Relaxed structures: F-43m ZnTe(110) on P-4m2 CdZnTe2(112) [zincblende (110)]

2 cells of ZnTe(110) on 1 of CdZnTe2(112), with [001] along [1-10]; the film is strained by +3.9% and +3.0% in the plane and −1.9% along its normal. The learned potential PET-MAD placed the film on the substrate, for up to three pairs of terminations. DFT then relaxed up to 6 Å on each side of the interface, with the rest of the substrate held and the rest of the film rigid, and the same atoms of each slab alone.

The strained slab of F-43m ZnTe(110) alone (18 Te and 18 Zn atoms), relaxed in r2SCAN+rVV10:
36
Lattice="6.2657 0 0 0 8.9427 0 0 0 30.24" pbc="T T F"
Te 1.526 4.433 6.562
Te 1.526 8.902 6.561
Zn 2.706 2.196 7.248
Zn 2.709 6.667 7.248
Zn 0.044 4.428 8.741
Zn 0.044 8.899 8.742
Te 4.8 2.193 8.806
Te 4.8 6.663 8.805
Zn 3.167 2.187 10.922
Te 1.648 4.424 10.892
Zn 3.168 6.658 10.92
Te 1.65 8.895 10.893
Te 4.795 2.181 13.009
Zn 0.046 4.416 13.01
Te 4.795 6.652 13.009
Zn 0.046 8.887 13.01
Zn 3.179 2.18 15.12
Te 1.662 4.417 15.119
Zn 3.179 6.651 15.12
Te 1.662 8.888 15.119
Te 4.795 2.181 17.23
Zn 0.046 4.416 17.231
Te 4.795 6.652 17.23
Zn 0.046 8.887 17.231
Zn 3.169 2.186 19.318
Te 1.65 4.423 19.348
Zn 3.169 6.658 19.318
Te 1.65 8.894 19.348
Te 4.799 2.195 21.438
Te 4.799 6.666 21.438
Zn 0.043 4.43 21.498
Zn 0.043 8.901 21.498
Zn 2.707 2.195 22.994
Zn 2.707 6.666 22.994
Te 1.522 4.431 23.679
Te 1.522 8.902 23.679
